Relaxed structures from a DFT study of these cases:
- Mo(CO)6 adsorbed on a full inhibitor layer of hexanethiol (bound by HexSH → C6H13S* + ½ H2; 6.1 per nm²) on bare W(110)
- the reaction [C6H13S]* + Mo(CO)6 → [C6H13S]Mo(CO)5* + CO at a full inhibitor layer of hexanethiol (bound by HexSH → C6H13S* + ½ H2; 6.1 per nm²) on bare W(110)
- the reaction Mo(CO)6 → Mo(CO)5* + CO* at a full inhibitor layer of hexanethiol (bound by HexSH → C6H13S* + ½ H2; 6.1 per nm²) on bare W(110)
- Mo(CO)6 adsorbed on a full inhibitor layer of hexanethiol (bound by HexSH → C6H13S* + ½ H2; 6.1 per nm²), less one molecule per cell, on bare W(110)
- the reaction Mo(CO)6 → Mo(CO)5* + CO* at a full inhibitor layer of hexanethiol (bound by HexSH → C6H13S* + ½ H2; 6.1 per nm²), less one molecule per cell, on bare W(110)
- the reaction [C6H13S]* + Mo(CO)6 → [C6H13S]Mo(CO)5* + CO at a full inhibitor layer of hexanethiol (bound by HexSH → C6H13S* + ½ H2; 6.1 per nm²), less one molecule per cell, on bare W(110)

They can include metastable forms and reference structures, such as a clean host or a free molecule. Learned potentials proposed many of the starting structures, and made any amorphous part.

A slab (C53H104MoO5S8W84), relaxed in r2SCAN+rVV10 with the first 42 atoms held:
255
Lattice="12.9382 0 0 -5.9863 11.47 0 0 0 35" pbc="T T F"
W 3.862 0.273 6
W 11.586 0.819 6
W 6.373 1.365 6
W 1.159 1.912 6
W 8.883 2.458 6
W 3.669 3.004 6
W -1.545 3.55 6
W 6.179 4.096 6
W 0.965 4.643 6
W 8.69 5.189 6
W 3.476 5.735 6
W -1.738 6.281 6
W 5.986 6.827 6
W 0.772 7.374 6
W 8.497 7.92 6
W 3.283 8.466 6
W -1.931 9.012 6
W 5.793 9.558 6
W 0.579 10.104 6
W -4.635 10.651 6
W 3.09 11.197 6
W 0 0 8.235
W 7.724 0.546 8.235
W 2.51 1.092 8.235
W 10.235 1.639 8.235
W 5.021 2.185 8.235
W -0.193 2.731 8.235
W 7.531 3.277 8.235
W 2.317 3.823 8.235
W 10.042 4.37 8.235
W 4.828 4.916 8.235
W -0.386 5.462 8.235
W 7.338 6.008 8.235
W 2.124 6.554 8.235
W -3.09 7.101 8.235
W 4.635 7.647 8.235
W -0.579 8.193 8.235
W 7.145 8.739 8.235
W 1.931 9.285 8.235
W -3.283 9.832 8.235
W 4.441 10.378 8.235
W -0.772 10.924 8.235
W -1.762 6.288 10.449
W 0.794 7.362 10.442
W 3.077 11.213 10.443
W 3.861 0.252 10.484
W 11.593 0.827 10.475
W 6.379 1.366 10.469
W 1.186 1.924 10.471
W 8.87 2.462 10.471
W 3.687 2.999 10.457
W -1.541 3.545 10.452
W 6.183 4.101 10.474
W 0.961 4.642 10.473
W 8.694 5.192 10.468
W 3.482 5.739 10.52
W 5.987 6.833 10.476
W 8.502 7.943 10.49
W 3.279 8.478 10.493
W -1.932 9.005 10.46
W 5.788 9.538 10.472
W 0.578 10.12 10.461
W -4.642 10.657 10.463
W 2.521 1.092 12.622
W 5.02 2.198 12.637
W 4.845 4.917 12.641
W -0.413 5.493 12.596
W 7.34 6.026 12.63
W -0.592 8.18 12.573
W 7.154 8.731 12.645
W 1.936 9.331 12.641
W -5.923 11.468 12.627
W 7.722 0.518 12.705
W 10.277 1.678 12.676
W -0.179 2.704 12.676
W 7.526 3.254 12.683
W 10.01 4.379 12.672
W 2.097 6.554 12.722
W -3.101 7.043 12.723
W 4.501 10.425 12.686
W -0.726 10.96 12.656
W 2.374 3.833 12.762
W 4.626 7.676 12.822
W -3.264 9.822 12.783
C 11.393 2.205 14.35
S 1.084 5.071 14.396
S -1.491 9.374 14.428
S 3.416 2.408 14.516
S 5.809 6.317 14.509
S 2.749 8.039 14.48
S -4.92 10.095 14.534
C 4.89 9.856 14.557
S 7.772 1.847 14.741
O -0.46 2.709 14.77
S -2.751 5.673 14.766
Mo 10.023 1.061 15.568
H 5.553 1.516 15.651
H 4.078 5.068 15.675
H 7.926 5.717 15.671
H 8.545 8.09 15.669
O 5.082 9.479 15.656
H 3.169 0.435 15.859
H 1.691 1.413 15.893
H 5.687 4.364 15.906
C 5.116 5.295 15.923
H 6.851 8.5 15.908
C 6.555 1.335 16.038
C 2.775 1.445 16.005
C 7.863 8.889 15.961
H 6.707 0.256 16.109
H 1.1 3.467 16.091
H 8.802 4.245 16.102
C 8.871 5.332 16.051
H 1.138 7.476 16.076
H -0.951 7.76 16.071
C 1.225 4.543 16.173
C 2.213 7.611 16.193
H -2.609 8.3 16.232
C -1.583 8.647 16.15
C 11.738 0.662 16.377
H 2.256 4.764 16.446
H 2.671 6.647 16.404
C 10.325 2.496 16.762
H -0.786 4.915 16.782
O -0.247 0.671 17.044
H 4.788 7.048 17.13
H 2.049 9.564 17.07
C 0.223 5.096 17.155
C 5.279 6.073 17.216
H -4.7 10.617 17.192
C 9.514 0.214 17.295
C 3.227 2.067 17.312
H 2.937 3.118 17.344
H 0.341 6.172 17.297
C 2.544 8.611 17.276
H 3.614 8.823 17.289
C -4.787 9.538 17.307
C -1.201 9.532 17.315
H -0.146 9.816 17.257
H -1.778 10.463 17.294
C 6.848 2.036 17.357
H 4.316 2.056 17.367
H 7.909 2.297 17.394
H 6.305 2.984 17.406
C 9.249 5.946 17.395
H 6.341 6.292 17.359
H 8.959 7.001 17.406
H -2.601 5.93 17.513
O 10.692 3.272 17.556
H -3.82 9.198 17.675
H 6.124 9.629 18.038
H 0.256 3.313 18.337
H 3.659 5.171 18.324
C 4.742 5.319 18.43
C 7.096 9.25 18.371
O 3.531 11.384 18.418
H 7.071 0.239 18.51
H 1.548 1.375 18.467
C 2.639 1.371 18.538
H 5.172 4.311 18.461
C 0.423 4.382 18.492
H 7.556 5.116 18.48
H 6.982 8.165 18.494
H 2.936 0.316 18.551
H 5.477 0.941 18.639
C 6.541 1.193 18.589
C 8.633 5.261 18.615
H -0.916 7.841 18.634
H 1.022 7.929 18.65
C 2.11 8.047 18.631
C -1.477 8.783 18.624
H 9.059 4.261 18.715
H 2.518 7.033 18.74
H -2.526 8.475 18.656
H 1.468 4.497 18.812
H -1.511 4.949 19.22
C -0.487 4.897 19.599
H -5.414 10.964 19.589
H 4.605 7.03 19.739
C 7.472 9.876 19.707
C 3.067 2.039 19.839
H 8.045 2.129 19.799
H 2.776 3.095 19.813
C 5.033 6.021 19.751
C 2.544 8.879 19.828
H 3.63 9.023 19.796
H 2.122 9.886 19.756
H -1.684 10.549 19.835
C 6.973 1.901 19.866
H 4.16 2.035 19.919
H -0.663 2.077 19.879
H 6.465 2.873 19.936
H -0.189 5.92 19.859
C 8.891 6.05 19.895
H 6.115 6.159 19.852
H -2.996 6.358 19.924
H 8.311 6.984 19.885
C -1.174 9.579 19.885
H -0.104 9.807 19.941
H -4.452 9.553 19.985
H 10.751 2.795 20.36
H 5.52 9.923 20.593
C -1.144 2.67 20.661
C 6.515 9.535 20.84
C -0.469 4.025 20.854
H 4.895 4.226 20.925
H 3.418 5.156 20.875
H 6.412 8.445 20.914
H 1.373 1.438 21.007
C 4.508 5.251 20.956
H 7.254 0.15 21.064
H 2.714 0.321 21.085
C 6.708 1.098 21.13
C 2.464 1.389 21.076
H 7.541 4.908 21.124
H -2.695 8.651 21.085
C -1.618 8.847 21.147
H 5.647 0.829 21.177
H 0.569 3.881 21.182
H 9.201 4.368 21.188
C 8.576 5.268 21.162
H 2.539 7.226 21.202
H -1.142 7.858 21.178
H 1.059 8.153 21.206
C 2.149 8.249 21.157
H 11.812 2.084 21.582
H -0.97 4.562 21.667
H 7.027 11.187 22.149
C 6.968 10.096 22.181
C 4.875 5.893 22.287
H 4.505 6.918 22.349
H 3.741 9.143 22.325
C 7.111 1.839 22.397
C 2.927 2.039 22.373
H 8.176 2.084 22.383
H 2.653 3.097 22.4
H 5.959 5.928 22.418
C 8.799 6.087 22.426
H 8.186 6.994 22.419
C 2.653 9.046 22.353
C -1.309 9.61 22.427
H -4.976 9.723 22.445
H 2.241 10.058 22.354
H -1.819 10.576 22.439
H 4.014 1.982 22.479
H 6.56 2.779 22.492
H -3.095 6.401 22.506
H -0.237 9.803 22.522
H 6.285 9.821 22.988
H 4.456 5.335 23.127
H 2.48 1.557 23.245
H 6.914 1.245 23.292
H 8.549 5.522 23.326
H 2.381 8.573 23.299
H -1.63 9.054 23.31

A slab (C48H104S8W84), relaxed in r2SCAN+rVV10 with the first 42 atoms held:
244
Lattice="12.9382 0 0 -5.9863 11.47 0 0 0 30" pbc="T T F"
W 3.862 0.273 6
W 11.586 0.819 6
W 6.373 1.365 6
W 1.159 1.912 6
W 8.883 2.458 6
W 3.669 3.004 6
W -1.545 3.55 6
W 6.179 4.096 6
W 0.965 4.643 6
W 8.69 5.189 6
W 3.476 5.735 6
W -1.738 6.281 6
W 5.986 6.827 6
W 0.772 7.374 6
W 8.497 7.92 6
W 3.283 8.466 6
W -1.931 9.012 6
W 5.793 9.558 6
W 0.579 10.104 6
W -4.635 10.651 6
W 3.09 11.197 6
W 0 0 8.235
W 7.724 0.546 8.235
W 2.51 1.092 8.235
W 10.235 1.639 8.235
W 5.021 2.185 8.235
W -0.193 2.731 8.235
W 7.531 3.277 8.235
W 2.317 3.823 8.235
W 10.042 4.37 8.235
W 4.828 4.916 8.235
W -0.386 5.462 8.235
W 7.338 6.008 8.235
W 2.124 6.554 8.235
W -3.09 7.101 8.235
W 4.635 7.647 8.235
W -0.579 8.193 8.235
W 7.145 8.739 8.235
W 1.931 9.285 8.235
W -3.283 9.832 8.235
W 4.441 10.378 8.235
W -0.772 10.924 8.235
W 11.569 0.831 10.427
W -1.915 9.004 10.438
W 3.851 0.281 10.463
W 6.377 1.361 10.466
W 1.155 1.905 10.481
W 8.876 2.465 10.469
W 3.685 2.98 10.458
W -1.532 3.559 10.497
W 6.174 4.103 10.466
W 0.983 4.644 10.471
W 8.693 5.177 10.459
W 3.475 5.733 10.478
W -1.748 6.284 10.46
W 6.006 6.828 10.468
W 0.771 7.374 10.508
W 8.486 7.925 10.483
W 3.289 8.46 10.483
W 5.799 9.559 10.498
W 0.571 10.109 10.457
W -4.64 10.642 10.46
W 3.079 11.186 10.498
W 12.899 0.001 12.638
W 7.713 0.58 12.642
W -0.226 2.682 12.633
W 7.556 3.338 12.643
W 2.285 3.752 12.619
W -3.065 7.125 12.622
W 4.598 7.613 12.633
W -0.575 8.214 12.642
W -3.253 9.786 12.598
W -0.759 10.984 12.637
W 2.478 1.071 12.691
W 10.251 1.67 12.677
W 4.971 2.16 12.66
W 10.027 4.376 12.672
W 4.83 4.933 12.669
W 7.295 6.007 12.675
W 2.134 6.572 12.675
W 4.478 10.455 12.662
W -0.416 5.488 12.762
W 7.188 8.739 12.771
W 1.91 9.311 12.779
S 1.336 5.047 14.383
S 3.693 8.985 14.386
S -4.532 10.783 14.355
S 8.592 2.044 14.461
S -2.093 5.789 14.512
S 0.152 9.724 14.503
S 4.424 3.513 14.643
S 6.767 7.244 14.736
H 6.594 3.7 15.76
H -4.099 7.974 15.846
H 8.282 0.129 15.907
H 0.725 1.53 15.885
H -1.691 3.868 15.894
H -1.543 8.708 15.878
H 6.906 1.245 15.981
C 7.997 1.177 16.018
C -0.472 8.865 16.041
H 2.003 3.652 16.145
C 5.57 3.94 16.055
H 9.61 4.487 16.129
C -2.275 4.775 16.076
H 8.468 6.259 16.11
C 8.047 7.265 16.101
H 0.024 7.892 16.065
C 1.392 4.555 16.166
H 5.496 5.026 16.174
C 3.616 8.751 16.214
C -4.52 11.028 16.203
H 2.44 1.458 16.258
H 4.056 7.762 16.361
C 1.464 1.035 16.528
H 0.372 4.295 16.45
H 2.554 8.714 16.464
H -5.421 10.524 16.563
H -3.634 10.499 16.563
H 3.028 5.805 16.732
H 5.401 9.834 16.68
H 3.946 10.792 16.843
H 1.457 6.555 16.965
C 4.361 9.795 17.018
C 2.002 5.609 17.061
C 8.594 1.83 17.249
H 9.689 1.793 17.188
H 5.375 2.149 17.241
H -0.8 5.903 17.165
H -0.676 10.68 17.173
H 8.325 2.894 17.254
H 3.989 3.208 17.299
C 5.087 3.206 17.295
C -1.829 5.552 17.299
C -0.173 9.709 17.265
H 0.902 9.93 17.3
H -2.439 6.455 17.397
C 7.36 7.581 17.417
H 6.993 8.613 17.398
H 6.468 6.947 17.514
C 1.138 1.314 17.993
H 0.099 1.018 18.193
H 1.183 2.396 18.166
H -1.278 3.836 18.485
C 1.986 5.149 18.514
H -3.755 7.925 18.527
C 4.282 9.431 18.498
H 8.437 0.138 18.576
H 7.03 1.175 18.577
C 8.126 1.19 18.552
C 5.57 3.817 18.604
H 6.666 3.854 18.623
H 2.589 4.239 18.611
C -1.926 4.72 18.575
H -0.17 8.007 18.579
H 4.701 8.426 18.635
H -1.672 8.907 18.597
C -0.581 9.025 18.565
H 3.105 0.812 18.726
H 9.992 4.329 18.675
H 5.234 4.862 18.653
C 8.234 7.388 18.654
H 0.965 4.858 18.787
H 8.489 6.326 18.754
H 3.226 9.353 18.791
H -4.06 10.994 18.903
C 2.056 0.612 18.985
H 6.053 10.45 19.182
H 3.534 6.44 19.281
H 4.591 11.403 19.32
H 1.921 7.12 19.389
C 4.989 10.389 19.444
C 2.49 6.187 19.506
H -0.579 5.969 19.71
C 8.648 1.901 19.796
H 9.745 1.943 19.767
H 5.397 2.025 19.792
H 8.314 2.947 19.784
H 3.961 3.02 19.787
C 5.056 3.068 19.827
C -1.563 5.499 19.834
H 7.401 8.979 19.804
C -0.108 9.771 19.806
H 0.982 9.897 19.756
H -0.527 10.786 19.808
C 7.542 7.899 19.912
H -2.269 6.328 19.962
H 6.535 7.464 19.965
C 1.794 1.031 20.425
H 2.032 2.096 20.543
H 0.722 0.941 20.631
H 8.451 5.464 20.918
C 2.375 5.699 20.944
C 4.836 9.953 20.897
H -0.803 3.846 20.982
H 2.92 4.755 21.045
H 5.178 8.918 20.998
H 8.552 0.208 21.107
H 7.102 1.179 21.097
C 8.195 1.243 21.092
C 5.489 3.701 21.139
C -1.559 4.636 21.089
H 5.166 4.749 21.149
H 1.327 5.46 21.149
H -3.605 7.861 21.107
H -0.065 8.043 21.076
C -0.47 9.061 21.103
H 3.77 9.936 21.149
H 3.659 0.287 21.233
H 6.582 3.728 21.176
H 10.416 4.121 21.169
C 8.272 7.612 21.222
H -1.559 8.95 21.162
H -3.664 10.614 21.347
C 2.586 0.203 21.425
H 11.318 0.417 21.744
C 8.112 6.17 21.681
H 6.671 10.74 21.736
H 3.951 6.911 21.808
H 7.061 5.954 21.881
H 2.356 7.656 21.879
C 5.592 10.834 21.88
C 2.889 6.704 21.963
H 7.888 8.278 22.003
C 8.672 1.966 22.344
C 0.04 9.783 22.342
H 1.128 9.886 22.317
H 5.296 1.95 22.404
H 9.763 2.011 22.383
H 3.859 2.967 22.37
C 4.952 2.987 22.37
H 8.303 2.995 22.373
C -1.303 5.43 22.364
H -0.308 5.883 22.363
H -0.381 10.79 22.411
H 2.407 0.518 22.456
H -2.024 6.244 22.466
H 8.673 5.964 22.594
H 5.37 10.566 22.915
H 2.766 6.341 22.986
H 8.328 1.464 23.251
H 5.278 3.474 23.291
H -1.379 4.8 23.252
H -0.224 9.249 23.257

A slab (C54H104MoO6S8W84), relaxed in r2SCAN+rVV10 with the first 42 atoms held:
257
Lattice="12.9382 0 0 -5.9863 11.47 0 0 0 35" pbc="T T F"
W 3.862 0.273 6
W 11.586 0.819 6
W 6.373 1.365 6
W 1.159 1.912 6
W 8.883 2.458 6
W 3.669 3.004 6
W -1.545 3.55 6
W 6.179 4.096 6
W 0.965 4.643 6
W 8.69 5.189 6
W 3.476 5.735 6
W -1.738 6.281 6
W 5.986 6.827 6
W 0.772 7.374 6
W 8.497 7.92 6
W 3.283 8.466 6
W -1.931 9.012 6
W 5.793 9.558 6
W 0.579 10.104 6
W -4.635 10.651 6
W 3.09 11.197 6
W 0 0 8.235
W 7.724 0.546 8.235
W 2.51 1.092 8.235
W 10.235 1.639 8.235
W 5.021 2.185 8.235
W -0.193 2.731 8.235
W 7.531 3.277 8.235
W 2.317 3.823 8.235
W 10.042 4.37 8.235
W 4.828 4.916 8.235
W -0.386 5.462 8.235
W 7.338 6.008 8.235
W 2.124 6.554 8.235
W -3.09 7.101 8.235
W 4.635 7.647 8.235
W -0.579 8.193 8.235
W 7.145 8.739 8.235
W 1.931 9.285 8.235
W -3.283 9.832 8.235
W 4.441 10.378 8.235
W -0.772 10.924 8.235
W -1.568 3.57 10.447
W 8.695 5.179 10.424
W -1.751 6.289 10.444
W 5.994 6.82 10.443
W 0.573 10.101 10.397
W 3.095 11.2 10.446
W 3.888 0.267 10.454
W 11.575 0.801 10.485
W 6.367 1.354 10.476
W 1.133 1.95 10.453
W 8.877 2.46 10.452
W 3.674 2.995 10.542
W 6.16 4.085 10.475
W 0.958 4.649 10.504
W 3.469 5.705 10.546
W 0.776 7.348 10.471
W 8.505 7.946 10.459
W 3.283 8.479 10.45
W -1.921 9.024 10.472
W 5.789 9.552 10.526
W -4.633 10.659 10.512
W 1.924 9.353 12.55
W 7.768 0.515 12.568
W 2.503 1.077 12.629
W -0.285 2.698 12.62
W 7.54 3.268 12.643
W 10.041 4.36 12.598
W 7.379 5.966 12.555
W 2.164 6.644 12.635
W -3.07 7.104 12.634
W -0.566 8.169 12.608
W 10.231 1.669 12.659
W -0.411 5.5 12.729
W 4.643 7.567 12.726
W 7.127 8.742 12.685
W -0.69 10.854 12.72
W 0.012 0.078 12.76
W 5.046 2.153 12.797
W 4.869 4.933 12.765
W -3.257 9.806 12.836
W 4.456 10.357 12.768
W 2.191 3.846 12.976
C 3.7 0.129 14.05
C 1.001 1.521 14.037
C -3.905 8.631 14.321
O 4.96 0.652 14.36
S 8.552 2.004 14.446
O 0.778 2.832 14.394
S 6.036 6.49 14.426
S 3.253 8.684 14.392
S 6.147 10.148 14.44
S 4.043 3.556 14.533
S -2.27 5.747 14.501
S 1.172 5.474 14.566
S -0.054 9.31 14.671
O 8.704 8.106 15.345
Mo 2.048 0.181 15.462
H 6.748 0.96 15.679
H 8.786 4.789 15.662
H 8.303 0.145 15.949
C 7.806 1.116 15.908
H -1.509 7.87 15.947
H -2.111 9.531 15.92
H 10.289 3.922 16.034
C 9.832 4.913 15.954
H 1.899 7.603 15.997
H -0.501 4.683 16.051
C -1.224 8.917 16.061
C 0.559 4.843 16.234
H 6.538 5.085 16.229
C 5.911 5.98 16.206
C 2.852 8.105 16.153
H 4.92 9.45 16.226
C 5.718 10.184 16.198
C 3.621 3.688 16.336
H 1.028 3.875 16.323
H 4.872 5.688 16.32
H 3.623 7.357 16.349
H 11.811 0.87 16.398
H 2.803 2.968 16.375
H 3.195 4.691 16.412
H 10.227 0.2 16.714
H 6.571 9.748 16.699
C 3.445 0.372 16.773
C 1.179 1.302 16.781
C -4.313 10.29 16.806
C 11.297 0.022 16.853
H 7.485 2.899 17.045
H -3.465 6.689 17.105
H 7.333 7.324 17.125
H 5.679 7.887 17.132
H 1.878 9.759 17.107
C 8.021 1.948 17.154
C -2.932 5.74 17.211
H 9.083 2.202 17.251
H -1.876 6.002 17.332
C 6.3 7 17.253
C 2.757 9.137 17.264
H 3.606 9.812 17.279
H 5.019 2.41 17.372
C 0.806 5.697 17.448
H 0.276 6.65 17.365
C -0.557 9.195 17.394
H -0.214 10.233 17.416
C 4.571 3.394 17.482
H 1.871 5.93 17.545
H 0.331 8.573 17.493
O 0.78 1.983 17.643
H 5.38 4.114 17.557
O 4.181 0.455 17.674
O -4.482 9.59 17.728
H 6.52 0.914 18.316
H 8.494 4.68 18.32
C 5.673 11.337 18.331
C 7.563 1.233 18.418
H -2.444 9.403 18.399
H 6.757 11.246 18.404
H 8.152 0.316 18.529
C 9.536 4.993 18.451
H 2.881 2.748 18.642
H 10.109 4.062 18.555
H -0.711 4.697 18.62
C 2.693 8.44 18.628
C -1.478 8.939 18.58
C 3.703 3.462 18.744
C 0.351 4.95 18.706
H 5.048 6.063 18.747
C 6.068 6.465 18.668
H 1.797 7.819 18.686
H 3.542 7.75 18.715
H -1.675 7.865 18.662
H 5.29 10.369 18.678
H 0.878 3.997 18.766
H 3.234 4.456 18.785
H 11.447 1.933 18.931
H 6.738 5.622 18.871
C 11.196 0.933 19.306
H 10.107 0.895 19.417
H 7.066 2.969 19.579
H 9.082 6.737 19.633
H 7.249 7.991 19.635
H 5.542 8.348 19.564
C 7.719 2.094 19.663
H 8.739 2.488 19.711
C 9.67 5.815 19.726
C 6.258 7.534 19.737
H 1.828 10.058 19.747
H -2.227 6.139 19.837
C 2.693 9.392 19.817
H 3.58 10.038 19.786
H -0.68 10.523 19.787
H 0.087 6.707 19.937
C -0.938 9.463 19.903
C 0.59 5.732 19.989
H 4.854 2.213 20.064
C 4.393 3.206 20.073
H 1.661 5.948 20.086
H 5.201 3.932 20.232
H -0.008 8.947 20.17
H -0.005 0.889 20.563
C 11.857 0.706 20.664
H -2.862 9.836 20.774
H 6.43 0.87 20.874
C 7.418 1.34 20.949
H 8.208 4.73 20.862
H 5.773 11.114 20.926
H 8.131 0.514 21.042
H 2.591 2.572 21.046
H 9.83 4.124 21.032
C 9.249 5.051 20.971
C -1.939 9.308 21.041
H -0.963 4.813 21.146
H -2.212 8.252 21.138
C 2.654 8.653 21.15
C 3.391 3.303 21.219
H 0.577 3.992 21.248
H 2.913 4.289 21.181
C 0.115 4.985 21.227
H 5.084 6.531 21.236
C 6.073 6.999 21.15
H 1.756 8.03 21.188
H 3.501 7.961 21.198
H 6.796 6.198 21.332
H 11.376 2.619 21.562
C 11.281 1.555 21.784
H 10.22 1.338 21.927
H 6.795 3.055 22.118
H 7.211 8.56 22.131
H 5.479 8.866 22.079
C 7.48 2.209 22.197
H 8.859 6.783 22.22
C 6.23 8.083 22.207
H 8.482 2.614 22.348
C 9.417 5.844 22.258
H 3.537 10.248 22.334
H -1.143 10.882 22.304
H -2.472 6.097 22.431
C 2.672 9.578 22.359
C -1.408 9.822 22.371
H 1.776 10.201 22.389
C 0.422 5.727 22.52
H -0.034 6.722 22.519
C 3.993 3.089 22.598
H 1.5 5.862 22.648
H 11.788 1.368 22.732
H 4.479 2.113 22.672
H -0.506 9.28 22.669
H 4.745 3.849 22.821
H 7.209 1.644 23.092
H 9.064 5.28 23.124
H 6.128 7.684 23.218
H -2.142 9.712 23.172
H 2.716 9.012 23.291
H 3.229 3.141 23.376
H 0.046 5.189 23.392
